Crystal record: Cs5CoSeO2 (P4/mmm)

Cs5CoSeO2 was derived from K5CoSeO2 (P4/mmm; itself a constructed crystal) by replacing K by Cs.

Method
Structure relaxed by PBEsol in the program VASP. Also run on that structure: G0W0@HSE06 (VASP) and AM05+U+SOC (VASP; U = 3.32 eV on Co d).

Computing times, on virtual CPUs of a shared Intel Xeon server
Method | k-points | One run
PBEsol (VASP) | 5×5×3 | 3.3 min on 2 CPUs
AM05+U+SOC (VASP) | 5×5×3 | 7.9 min on 4 CPUs
r2SCAN (VASP) | 5×5×3 | 4.5 min on 12 CPUs
MS-PBEl (VASP) | 5×5×3 | 6.4 min on 16 CPUs
DD-r2SCANH (VASP) | 3×3×2 | 9.3 min on 16 CPUs
HSE06 (VASP) | 4×4×2 | 32 min on 16 CPUs
G0W0@HSE06 (VASP) | 2×2×1 | 30 min on 16 CPUs
evGW0@r2SCAN (VASP) | 2×2×1 | 21 min on 16 CPUs
One run is the wall time to compute the 9-atom cell from scratch, at fixed geometry with those k-points, plus any analysis of its bands, orbitals and charges, which differs between methods. One run of DD-r2SCANH (VASP) leaves out the run for its permittivity. Semilocal runs correct the energies, forces and stresses of HSE06 (VASP) for a coarse k-mesh, and a single run's time leaves them out.

The G0W0@HSE06 gap is rough, as its basis and k-mesh aren't fully converged. Bulk Cs5CoSeO2 was computed with parallel spins. At its relaxed geometry under PBEsol, one antiparallel start ends within 15 meV per magnetic atom, so the true order is left open.

Structure
The crystal is tetragonal (P4/mmm). Its primitive cell in POSCAR format:
Cs5CoSeO2
1.0
5.8197 0 0
0 5.8197 0
0 0 9.2954
O Cs Co Se
2 5 1 1
Direct
0 0 0.3146
0 0 0.6854
0 0 0
0 0.5 0.2686
0 0.5 0.7314
0.5 0 0.2686
0.5 0 0.7314
0 0 0.5
0.5 0.5 0

Properties
Method | Band gap (eV) | Formation energy (eV/atom) | Spin moment per atom (μB) | Volume per atom (Å³)
PBEsol | 0.50 | −1.073 | 0.22 | 34.98
G0W0@HSE06 | 1.40 | n/a | n/a | n/a
AM05+U+SOC | 1.13 | n/a | 0.22 | n/a

In PBEsol the valence edge is mainly Co d; the conduction edge is mainly Co d and Cs s. The self-consistent evGW0@r2SCAN in the program VASP gives a band gap of 0.71 eV. The hybrid DD-r2SCANH in the program VASP disagrees on the band gap, giving 2.39 eV. MS-PBEl in the program VASP disagrees on the volume per atom, giving 38.70 Å³. PBEsol+DMFT in the program w2dynamics has no result, as its self-consistent loop didn't settle.

Stability
At 0 K, the machine-learned potential MACE-MPA-0 finds a vibration that is very soft or unstable.